Relaxed structures from a DFT study of an O vacancy near the interface of amorphous HfO2 on monolayer MoS2

They can include metastable forms and reference structures, such as a clean host or a free molecule. Learned potentials proposed many of the starting structures, and made any amorphous part.

A reaction's end (H10Hf46Mo16O95S32), relaxed in r2SCAN+rVV10:
199
Lattice="12.6898 0 0 0 10.9897 0 0 0 19.6023" pbc="T T T"
S 7.694 1.579 1.325
S 7.752 7.05 1.449
S 10.938 6.991 1.417
S 12.577 9.795 1.43
S 10.92 1.505 1.541
S 1.437 1.56 1.491
S 4.581 1.572 1.504
S 2.992 4.306 1.532
S 6.166 4.294 1.493
S 9.359 4.251 1.488
S 12.521 4.254 1.486
S 1.428 7.024 1.469
S 4.574 7.07 1.515
S 3.037 9.813 1.472
S 6.189 9.833 1.497
S 9.397 9.85 1.469
Mo 12.584 0.588 3.039
Mo 6.242 0.697 3.036
Mo 9.139 0.738 3.017
Mo 7.746 3.319 3.027
Mo 6.185 6.146 3.034
Mo 9.333 6.123 2.999
Mo 12.513 6.104 3.014
Mo 11.022 8.822 2.964
Mo 1.441 8.864 3.003
Mo 4.605 8.9 3.044
Mo 7.783 8.882 3.001
Mo 2.993 0.644 3.057
Mo 1.41 3.378 3.076
Mo 4.585 3.406 3.062
Mo 10.935 3.364 3.064
Mo 3.005 6.137 3.067
S 10.913 7.022 4.537
S 12.56 9.746 4.541
S 9.406 9.798 4.481
S 10.87 1.478 4.583
S 1.402 1.55 4.624
S 4.619 1.571 4.579
S 3.007 4.314 4.649
S 6.196 4.312 4.591
S 9.331 4.295 4.592
S 12.504 4.303 4.612
S 1.404 7.043 4.587
S 4.615 7.066 4.603
S 7.782 7.07 4.567
S 3.008 9.766 4.576
S 6.218 9.809 4.599
S 7.711 1.602 4.726
H 2.935 0.274 6.357
H 3.325 0.929 6.351
H 11.442 7.952 6.521
H 8.932 10 6.639
H 8.887 3.45 7.122
O 12.116 7.864 7.213
O 11.837 10.73 7.201
H 6.213 5.482 7.325
Hf 10.556 1.161 7.368
O 11.891 2.551 7.409
O 9.056 10.626 7.368
O 6.721 6.286 7.519
O 3.396 6.569 7.614
O 8.821 2.889 7.917
O 5.216 3.942 7.853
O 1.236 4.844 8.003
O 4.252 9.842 8.006
O 1.881 9.918 8.008
O 2.589 2.683 8.194
Hf 3.41 4.684 8.185
O 5.088 1.189 8.27
Hf 12.524 6.184 8.34
O 11.055 4.924 8.414
Hf 3.026 0.639 8.464
Hf 12.653 9.525 8.486
Hf 6.548 2.679 8.645
Hf 3.173 8.229 8.622
O 7.467 8.927 8.595
Hf 0.567 2.978 8.72
Hf 6.002 10.33 8.782
O 1.144 7.692 9.016
O 7.47 0.746 9.217
O 10.409 0.683 9.343
O 0.949 1.071 9.323
Hf 7.111 6.95 9.275
O 9.086 6.365 9.445
Hf 9.104 9.976 9.401
O 5.138 7.776 9.525
O 10.72 8.787 9.459
Hf 9.544 4.347 9.641
O 7.397 4.447 9.605
O 3.599 5.136 10.155
O 3.171 0.247 10.391
O 11.28 3.136 10.404
O 12.236 6.396 10.372
O 5.937 2.534 10.537
O 0.436 9.723 10.491
O 1.029 3.703 10.566
O 2.969 8.169 10.729
O 5.795 10.517 10.728
O 8.633 2.682 10.933
O 8.459 8.482 10.885
Hf 10.171 7.266 10.975
Hf 10.332 1.547 11.227
O 6.421 6.187 11.165
Hf 0.83 7.874 11.199
Hf 1.174 0.51 11.283
Hf 4.505 6.822 11.276
O 8.878 10.921 11.269
Hf 7.104 1.044 11.402
O 10.274 5.232 11.403
Hf 6.775 4.149 11.621
Hf 2.768 3.976 11.729
Hf 12.234 4.629 11.729
Hf 4.062 10.159 11.889
O 1.479 5.558 12.053
O 11.63 8.141 12.114
O 12.054 0.802 12.19
O 2.025 2.126 12.339
O 4.845 4.224 12.381
O 5.163 8.498 12.416
O 2.122 10.239 12.539
Hf 8.259 9.269 12.771
O 4.619 0.589 13.024
O 6.905 2.405 13.011
O 8.179 4.669 13.041
O 9.292 7.354 13.011
O 1.471 7.91 13.072
O 9.806 1.704 13.224
O 3.716 6.51 13.187
O 7.144 10.86 13.161
O 12.38 3.537 13.389
O 9.967 9.812 13.489
O 12.185 6.121 13.715
O 2.71 4.089 13.777
Hf 11.144 0.377 14.136
Hf 1.749 6.12 14.098
Hf 11.053 7.939 14.094
O 6.016 5.943 14.238
Hf 1.347 2.53 14.276
Hf 8.551 3.006 14.299
Hf 5.022 7.738 14.328
Hf 8.06 6.275 14.415
O 7.177 8.301 14.365
Hf 1.596 9.456 14.436
Hf 5.935 0.887 14.48
Hf 4.627 4.497 14.532
O 12.247 9.616 14.502
O 1.749 0.509 14.761
O 3.55 9.071 14.857
O 4.759 2.482 15.129
O 10.006 6.174 15.172
Hf 11.563 4.782 15.265
O 12.443 1.717 15.372
O 10.214 3.247 15.445
O 0.922 4.566 15.421
O 1.28 7.562 15.443
O 7.823 4.521 15.515
O 3.415 5.859 15.542
O 7.536 1.789 15.556
O 5.704 10.302 15.668
O 10.176 0.525 15.806
O 9.968 8.699 15.87
O 2.244 2.582 16.18
O 5.25 7.807 16.349
O 11.981 6.503 16.529
O 7.857 6.93 16.47
O 5.281 4.488 16.606
Hf 7.074 8.88 16.621
O 1.635 9.652 16.706
Hf 1.278 0.685 16.803
Hf 3.904 9.495 16.878
Hf 11.22 2.06 17.075
Hf 4.227 2.444 17.123
O 8.076 10.529 17.107
O 11.805 4.051 17.222
Hf 10.161 7.119 17.156
O 3.344 0.51 17.334
Hf 7.216 5.065 17.343
Hf 0.805 7.726 17.345
O 12.06 0.099 17.421
Hf 1.202 3.979 17.385
Hf 10.239 10.182 17.381
Hf 3.795 5.978 17.516
Hf 7.735 1.533 17.569
O 3.066 7.9 17.822
O 5.789 1.573 17.911
O 1.619 5.918 17.918
O 11.587 8.478 17.963
O 0.521 2.185 18.053
O 7.866 3.426 18.102
O 3.246 3.988 18.073
O 5.658 9.38 18.15
O 9.745 1.229 18.194
O 9.147 5.662 18.231
O 8.914 8.527 18.238
O 5.688 6.078 18.495
H 5.853 10.138 18.719
H 9.509 4.944 18.767
H 5.846 6.756 19.166
H 8.801 8.457 19.196

A reaction's end (H10Hf46Mo16O95S32), relaxed in r2SCAN+rVV10:
199
Lattice="12.6898 0 0 0 10.9897 0 0 0 19.6023" pbc="T T T"
S 1.438 1.743 1.523
S 4.591 1.747 1.53
S 7.754 1.736 1.507
S 10.957 1.744 1.523
S 9.368 4.444 1.533
S 3.019 4.487 1.54
S 6.183 4.464 1.529
S 12.535 4.459 1.515
S 1.436 7.222 1.49
S 4.59 7.249 1.53
S 7.756 7.207 1.491
S 10.946 7.193 1.465
S 3.031 9.996 1.502
S 6.176 10.003 1.523
S 9.362 9.998 1.465
S 12.559 9.993 1.458
Mo 9.352 0.817 3.047
Mo 9.353 6.303 3.043
Mo 12.536 6.307 3.048
Mo 10.965 9.049 2.991
Mo 1.437 9.059 3.034
Mo 7.77 9.053 3.029
Mo 3.013 0.825 3.085
Mo 6.181 0.826 3.086
Mo 12.537 0.807 3.066
Mo 1.431 3.572 3.089
Mo 4.601 3.569 3.095
Mo 7.771 3.558 3.079
Mo 10.953 3.559 3.099
Mo 3.017 6.325 3.076
Mo 6.182 6.312 3.067
Mo 4.603 9.072 3.076
S 9.379 9.937 4.533
S 1.415 1.732 4.627
S 7.775 1.725 4.636
S 10.923 1.695 4.638
S 3.023 4.507 4.647
S 6.193 4.493 4.636
S 9.355 4.491 4.638
S 12.533 4.501 4.641
S 1.423 7.239 4.615
S 4.61 7.241 4.633
S 7.777 7.236 4.604
S 10.934 7.237 4.565
S 12.539 9.939 4.568
S 3.003 9.971 4.627
S 6.205 9.969 4.63
S 4.595 1.736 4.655
H 9.103 10.141 6.689
H 2.888 3.131 7.042
H 11.213 7.324 7.025
H 2.15 1.357 7.143
H 9.091 3.332 7.21
O 12.217 2.499 7.328
O 11.923 10.581 7.321
H 6.38 5.338 7.418
O 12.096 7.388 7.41
O 9.205 10.788 7.395
O 6.746 6.233 7.541
O 3.643 6.563 7.465
Hf 10.825 1.167 7.624
O 5.405 3.798 7.708
O 1.509 4.818 7.659
O 4.284 9.629 7.892
O 9.015 2.721 7.963
O 1.902 9.609 8.021
Hf 3.63 4.657 8.07
Hf 1.265 2.798 8.211
O 5.098 0.968 8.252
Hf 3.078 0.278 8.405
O 10.986 4.832 8.398
Hf 12.634 9.162 8.444
O 7.557 8.915 8.477
Hf 0.039 5.721 8.61
Hf 6.559 2.493 8.66
Hf 3.255 8.01 8.681
Hf 5.961 10.109 8.878
O 1.27 7.389 9.105
O 7.461 0.595 9.252
O 1.121 1.083 9.304
Hf 7.186 6.985 9.265
O 3.05 3.065 9.435
O 10.68 8.755 9.419
Hf 9.101 9.999 9.413
O 10.506 0.635 9.495
O 9.087 6.325 9.454
O 7.439 4.28 9.553
O 5.271 7.929 9.598
Hf 9.563 4.294 9.659
O 0.726 4.104 10.001
O 3.592 5.524 10.004
O 3.145 0.018 10.36
O 0.423 9.6 10.376
O 5.899 2.45 10.52
O 12.135 6.438 10.475
O 11.116 3.113 10.608
O 3.043 8.136 10.844
O 8.419 8.471 10.848
O 5.766 10.473 10.806
O 8.535 2.571 11.033
Hf 10.172 7.259 10.968
O 6.52 6.14 11.086
Hf 1.129 0.424 11.191
Hf 0.863 7.805 11.211
Hf 2.717 3.946 11.251
Hf 4.585 6.72 11.349
O 8.85 10.864 11.318
Hf 7.068 0.992 11.438
Hf 10.293 1.495 11.358
O 10.216 5.244 11.433
Hf 6.781 4.091 11.541
Hf 12.159 4.594 11.661
O 1.456 5.485 11.941
Hf 4.01 10.002 11.884
O 1.751 2.223 12.053
O 4.779 4.393 12.13
O 11.607 8.179 12.142
O 12.026 0.679 12.23
O 5.262 8.447 12.453
O 2.045 10.169 12.51
Hf 8.23 9.233 12.765
O 6.771 2.392 13.031
O 8.136 4.613 13.033
O 9.246 7.326 12.995
O 4.509 0.46 13.074
O 1.453 7.833 13.081
O 3.715 6.509 13.238
O 7.13 10.837 13.203
O 9.778 1.624 13.329
O 12.29 3.509 13.371
O 9.928 9.763 13.531
O 2.723 3.978 13.584
O 12.162 6.082 13.668
Hf 1.745 6.011 14.008
Hf 1.309 2.531 14.125
Hf 11.033 7.881 14.071
Hf 11.159 0.285 14.17
O 5.99 5.895 14.196
Hf 8.5 2.962 14.281
Hf 5.037 7.718 14.339
Hf 4.566 4.436 14.387
Hf 8.031 6.221 14.397
O 7.183 8.264 14.408
Hf 1.582 9.395 14.405
Hf 5.852 0.825 14.452
O 12.228 9.518 14.584
O 1.685 0.483 14.669
O 3.549 9.051 14.829
O 4.748 2.472 15.084
O 9.973 6.124 15.144
Hf 11.536 4.722 15.19
O 12.423 1.702 15.35
O 0.904 4.491 15.319
O 1.371 7.467 15.413
O 7.495 1.734 15.53
O 10.155 3.217 15.464
O 7.802 4.476 15.52
O 3.355 5.663 15.515
O 5.699 10.232 15.678
O 10.155 0.48 15.836
O 9.886 8.67 15.904
O 2.25 2.545 16.091
O 11.969 6.501 16.419
O 5.225 7.733 16.367
O 7.825 6.876 16.486
O 5.27 4.439 16.606
Hf 7.078 8.841 16.602
Hf 1.271 0.668 16.716
O 1.633 9.622 16.658
Hf 3.886 9.452 16.851
Hf 11.209 2.033 17.046
Hf 4.223 2.429 17.069
Hf 10.152 7.068 17.117
O 11.811 4.033 17.17
O 8.056 10.479 17.199
O 3.338 0.479 17.275
Hf 1.21 3.931 17.288
Hf 7.17 5.018 17.33
Hf 0.811 7.673 17.269
O 12.06 0.071 17.417
Hf 10.242 10.136 17.391
Hf 7.733 1.51 17.498
Hf 3.778 5.917 17.457
O 3.051 7.852 17.807
O 5.786 1.53 17.89
O 1.599 5.863 17.88
O 11.594 8.42 17.945
O 0.536 2.162 18.009
O 3.226 3.927 18.065
O 9.734 1.229 18.211
O 7.813 3.392 18.15
O 9.149 5.617 18.229
O 5.641 9.344 18.16
O 8.942 8.46 18.282
O 5.639 6.055 18.524
H 9.526 4.823 18.625
H 5.848 10.191 18.581
H 5.786 6.898 18.972
H 8.781 8.224 19.202

A reaction's end (H10Hf46Mo16O95S32), relaxed in r2SCAN+rVV10:
199
Lattice="12.6898 0 0 0 10.9897 0 0 0 19.6023" pbc="T T T"
S 7.723 1.382 1.347
S 1.487 1.344 1.533
S 6.191 4.095 1.525
S 9.4 4.059 1.495
S 12.582 4.051 1.51
S 1.483 6.822 1.517
S 7.791 6.848 1.487
S 10.993 6.796 1.454
S 3.084 9.604 1.539
S 6.222 9.614 1.542
S 9.44 9.629 1.508
S 12.635 9.578 1.483
S 10.971 1.282 1.558
S 4.619 1.352 1.559
S 3.042 4.088 1.573
S 4.616 6.874 1.574
Mo 9.175 0.525 3.031
Mo 7.788 3.125 3.042
Mo 9.383 5.92 3.027
Mo 12.565 5.897 3.05
Mo 11.068 8.618 3.01
Mo 7.824 8.675 3.046
Mo 3.033 0.431 3.118
Mo 12.636 0.377 3.081
Mo 6.289 0.487 3.079
Mo 1.455 3.163 3.115
Mo 4.631 3.186 3.112
Mo 10.981 3.161 3.065
Mo 3.05 5.926 3.11
Mo 6.23 5.938 3.079
Mo 1.494 8.654 3.068
Mo 4.645 8.697 3.113
S 9.45 9.598 4.519
S 4.661 1.34 4.647
S 10.903 1.278 4.571
S 6.25 4.099 4.628
S 9.383 4.087 4.602
S 12.538 4.089 4.63
S 1.448 6.824 4.635
S 10.966 6.816 4.578
S 7.834 6.858 4.606
S 12.6 9.534 4.597
S 1.446 1.332 4.689
S 7.771 1.415 4.744
S 3.05 4.107 4.676
S 4.657 6.849 4.656
S 3.054 9.572 4.662
S 6.27 9.606 4.652
H 8.824 9.944 6.635
H 11.559 7.377 6.677
H 2.699 2.245 6.825
H 3.457 2.249 6.939
H 8.825 3.421 7.05
O 11.779 10.692 7.191
Hf 10.457 1.11 7.278
O 11.709 2.573 7.277
H 6.133 5.495 7.32
O 8.976 10.614 7.317
O 12.239 7.522 7.357
O 6.569 6.336 7.534
O 3.228 6.591 7.727
O 5.186 3.925 7.789
O 1.369 4.447 7.767
O 8.771 2.901 7.874
O 4.19 9.927 7.935
O 1.831 9.967 8.039
O 5.064 1.193 8.263
Hf 3.422 4.662 8.342
Hf 12.578 9.38 8.35
Hf 3.04 0.655 8.503
O 11.307 4.891 8.537
O 7.466 8.948 8.548
Hf 6.535 2.686 8.6
Hf 0.261 5.993 8.629
Hf 3.179 8.296 8.666
Hf 0.12 3.071 8.782
Hf 5.936 10.26 8.827
O 7.417 0.713 9.209
O 1.065 1.36 9.199
Hf 7.141 6.983 9.243
O 1.22 7.737 9.173
O 10.334 0.755 9.285
O 9.131 6.412 9.349
O 10.679 8.842 9.378
Hf 9.062 10.027 9.369
O 7.417 4.517 9.543
O 5.193 8.032 9.52
O 3.114 3.069 9.607
Hf 9.568 4.404 9.595
O 0.806 4.461 10.162
O 3.583 5.553 10.186
O 0.295 9.909 10.295
O 3.095 0.221 10.375
O 11.37 3.087 10.4
O 5.988 2.593 10.494
O 12.214 6.649 10.511
O 3.021 8.37 10.791
O 8.453 8.534 10.848
O 5.686 10.627 10.754
O 8.672 2.776 10.881
Hf 10.203 7.346 10.928
O 6.446 6.273 11.106
Hf 1.095 0.609 11.173
Hf 10.291 1.56 11.217
Hf 0.779 8.188 11.237
O 10.267 5.282 11.319
Hf 4.546 6.98 11.297
O 8.855 10.966 11.257
Hf 7.076 1.078 11.368
Hf 2.877 3.988 11.453
Hf 6.803 4.217 11.562
Hf 12.245 4.805 11.781
Hf 3.986 10.189 11.921
O 1.725 2.333 12.101
O 1.517 5.45 12.146
O 11.559 8.385 12.118
O 11.997 0.795 12.156
O 4.861 4.301 12.262
O 1.929 10.251 12.426
O 5.226 8.632 12.452
Hf 8.228 9.302 12.754
O 6.88 2.447 12.967
O 8.183 4.707 13.011
O 9.277 7.395 12.972
O 4.467 0.633 13.092
O 1.451 7.923 13.062
O 7.073 10.887 13.105
O 9.77 1.737 13.202
O 3.739 6.622 13.162
O 12.269 3.589 13.391
O 9.89 9.879 13.532
O 12.097 6.177 13.594
O 2.818 4.002 13.7
Hf 11.129 0.426 14.119
Hf 1.828 6.133 14.054
Hf 11.012 7.999 14.082
Hf 1.317 2.63 14.171
O 6.01 5.998 14.172
Hf 8.523 3.037 14.279
Hf 5.046 7.806 14.332
Hf 8.046 6.309 14.391
O 7.193 8.342 14.377
Hf 1.557 9.496 14.41
Hf 5.903 0.899 14.45
Hf 4.649 4.494 14.466
O 12.213 9.662 14.514
O 1.711 0.577 14.654
O 3.532 9.136 14.788
O 4.803 2.52 15.124
O 9.976 6.198 15.149
Hf 11.541 4.815 15.185
O 12.432 1.781 15.341
O 0.924 4.608 15.312
O 10.178 3.291 15.43
O 1.302 7.592 15.397
O 7.518 1.8 15.523
O 7.777 4.55 15.481
O 3.431 5.854 15.489
O 5.697 10.302 15.628
O 10.164 0.576 15.792
O 9.94 8.729 15.858
O 2.244 2.632 16.11
O 11.97 6.578 16.424
O 5.224 7.833 16.35
O 7.84 6.953 16.462
O 5.276 4.533 16.578
Hf 7.069 8.908 16.634
O 1.62 9.713 16.634
Hf 1.264 0.756 16.719
Hf 3.88 9.547 16.832
Hf 11.211 2.112 17.044
Hf 4.222 2.495 17.09
O 11.816 4.112 17.145
Hf 10.155 7.144 17.131
O 8.07 10.559 17.092
O 3.332 0.559 17.265
Hf 1.208 4.021 17.304
Hf 7.204 5.092 17.326
Hf 0.797 7.768 17.283
O 12.06 0.148 17.382
Hf 10.241 10.222 17.355
Hf 7.727 1.563 17.538
Hf 3.796 6.024 17.468
O 1.607 5.961 17.841
O 3.042 7.951 17.775
O 5.777 1.607 17.887
O 11.576 8.504 17.934
O 0.524 2.241 18
O 3.233 4.04 18.034
O 7.86 3.452 18.081
O 5.621 9.468 18.124
O 9.742 1.267 18.173
O 9.152 5.681 18.211
O 8.902 8.553 18.221
O 5.675 6.087 18.485
H 5.803 10.27 18.635
H 9.51 4.958 18.743
H 5.82 6.698 19.22
H 8.825 8.516 19.186

A reaction's end (H10Hf46Mo16O95S32), relaxed in r2SCAN+rVV10:
199
Lattice="12.6898 0 0 0 10.9897 0 0 0 19.6023" pbc="T T T"
S 1.446 1.444 1.517
S 7.769 1.444 1.487
S 10.976 1.449 1.52
S 4.603 1.452 1.512
S 6.184 4.187 1.51
S 9.384 4.169 1.501
S 12.563 4.175 1.508
S 1.456 6.931 1.502
S 7.766 6.933 1.483
S 10.969 6.918 1.463
S 4.588 6.956 1.547
S 3.044 9.695 1.496
S 6.188 9.7 1.526
S 9.381 9.712 1.484
S 12.575 9.7 1.472
S 3.024 4.189 1.55
Mo 9.363 0.536 3.047
Mo 7.783 3.276 3.048
Mo 9.366 6.02 3.026
Mo 12.553 6.018 3.048
Mo 1.457 8.768 3.042
Mo 7.785 8.766 3.038
Mo 10.98 8.762 3.005
Mo 3.027 0.525 3.07
Mo 6.192 0.536 3.069
Mo 12.556 0.516 3.07
Mo 1.442 3.266 3.092
Mo 4.616 3.271 3.083
Mo 10.968 3.281 3.075
Mo 3.025 6.025 3.093
Mo 6.196 6.025 3.064
Mo 4.611 8.783 3.081
S 9.391 9.657 4.55
S 1.447 1.415 4.641
S 4.599 1.433 4.644
S 10.936 1.434 4.622
S 7.779 1.453 4.615
S 6.213 4.194 4.622
S 9.365 4.205 4.608
S 12.544 4.205 4.631
S 1.436 6.948 4.625
S 4.622 6.946 4.639
S 7.795 6.944 4.598
S 10.943 6.938 4.563
S 3.02 9.697 4.636
S 6.217 9.686 4.633
S 12.555 9.651 4.583
S 3.038 4.19 4.66
H 3.048 0.455 6.294
H 8.981 10.118 6.665
H 11.279 7.437 6.891
H 9.023 3.421 7.138
H 2.377 2.209 7.339
O 12.126 7.513 7.349
O 11.862 10.664 7.251
O 9.111 10.792 7.342
O 12.067 2.56 7.381
H 6.253 5.45 7.404
Hf 10.689 1.202 7.519
O 1.534 4.724 7.621
O 6.657 6.322 7.552
O 3.577 6.635 7.617
O 5.259 3.88 7.766
O 8.954 2.822 7.901
O 4.273 9.763 7.866
O 1.86 9.731 7.982
Hf 3.034 0.504 8.202
O 5.082 1.112 8.252
Hf 3.547 4.758 8.255
O 11.003 4.979 8.358
Hf 12.617 9.291 8.39
Hf 0.936 2.917 8.505
O 7.504 8.998 8.478
Hf 6.53 2.599 8.647
Hf 0.059 5.855 8.56
Hf 3.217 8.217 8.674
Hf 5.923 10.239 8.854
O 1.255 7.499 9.086
O 7.449 0.704 9.224
O 1.101 1.074 9.205
Hf 7.158 7.067 9.257
O 10.441 0.721 9.418
O 9.065 6.412 9.416
O 10.655 8.839 9.391
Hf 9.062 10.064 9.387
O 2.924 3.18 9.546
O 7.434 4.375 9.536
Hf 9.567 4.385 9.609
O 5.251 8.059 9.61
O 0.572 4.297 9.957
O 3.651 5.541 10.142
O 3.143 0.052 10.282
O 0.387 9.703 10.348
O 12.139 6.549 10.443
O 5.906 2.539 10.517
O 11.12 3.188 10.571
O 3.015 8.239 10.809
O 8.4 8.537 10.835
O 5.779 10.573 10.794
Hf 10.164 7.346 10.929
O 8.547 2.66 11.004
Hf 1.183 0.476 11.15
O 6.487 6.213 11.085
Hf 0.829 7.934 11.183
Hf 10.304 1.559 11.309
Hf 4.592 6.919 11.326
O 8.851 10.934 11.292
Hf 7.087 1.074 11.418
Hf 2.891 3.988 11.431
O 10.206 5.329 11.381
Hf 6.814 4.162 11.542
Hf 12.146 4.695 11.681
Hf 4.013 10.142 11.845
O 1.481 5.431 11.977
O 1.765 2.278 12.053
O 11.593 8.262 12.12
O 12.041 0.745 12.174
O 4.842 4.307 12.247
O 5.242 8.573 12.474
O 2.036 10.223 12.483
Hf 8.224 9.295 12.753
O 6.816 2.44 13.024
O 8.165 4.674 13.025
O 9.243 7.388 12.978
O 1.449 7.872 13.046
O 4.494 0.585 13.054
O 3.724 6.565 13.18
O 7.121 10.892 13.175
O 9.79 1.687 13.285
O 12.278 3.551 13.361
O 9.924 9.827 13.51
O 12.144 6.124 13.619
O 2.765 3.998 13.656
Hf 1.77 6.064 13.997
Hf 11.165 0.348 14.122
Hf 1.304 2.572 14.123
Hf 11.024 7.937 14.052
O 5.997 5.96 14.192
Hf 8.51 3.008 14.271
Hf 5.027 7.771 14.339
Hf 5.863 0.872 14.439
Hf 4.617 4.469 14.443
Hf 8.034 6.28 14.386
O 7.179 8.319 14.397
Hf 1.576 9.44 14.385
O 12.227 9.577 14.547
O 1.688 0.526 14.656
O 3.531 9.087 14.833
O 4.769 2.499 15.117
O 9.975 6.163 15.124
Hf 11.54 4.767 15.169
O 12.428 1.749 15.336
O 0.911 4.549 15.303
O 1.346 7.519 15.385
O 7.503 1.779 15.521
O 10.162 3.26 15.453
O 7.79 4.519 15.498
O 3.389 5.773 15.491
O 5.687 10.274 15.646
O 10.171 0.525 15.798
O 9.903 8.704 15.866
O 2.245 2.584 16.088
O 11.967 6.543 16.397
O 5.224 7.785 16.368
O 7.832 6.919 16.468
O 5.272 4.494 16.589
Hf 7.069 8.884 16.596
O 1.619 9.664 16.642
Hf 1.261 0.71 16.707
Hf 3.874 9.5 16.846
Hf 11.207 2.078 17.028
Hf 4.215 2.451 17.082
O 11.814 4.078 17.149
Hf 10.149 7.106 17.098
O 8.062 10.524 17.145
Hf 0.802 7.719 17.25
O 3.325 0.52 17.282
Hf 1.208 3.976 17.276
Hf 7.186 5.059 17.32
Hf 10.241 10.179 17.348
O 12.056 0.113 17.4
Hf 3.784 5.975 17.449
Hf 7.732 1.547 17.491
O 1.6 5.912 17.846
O 3.043 7.902 17.799
O 5.785 1.559 17.894
O 11.58 8.457 17.925
O 0.528 2.205 17.997
O 3.228 3.983 18.041
O 7.821 3.427 18.131
O 5.629 9.443 18.134
O 9.732 1.261 18.182
O 9.155 5.651 18.214
O 8.916 8.502 18.237
O 5.658 6.07 18.504
H 5.816 10.312 18.52
H 9.531 4.871 18.639
H 5.816 6.845 19.055
H 8.783 8.318 19.173
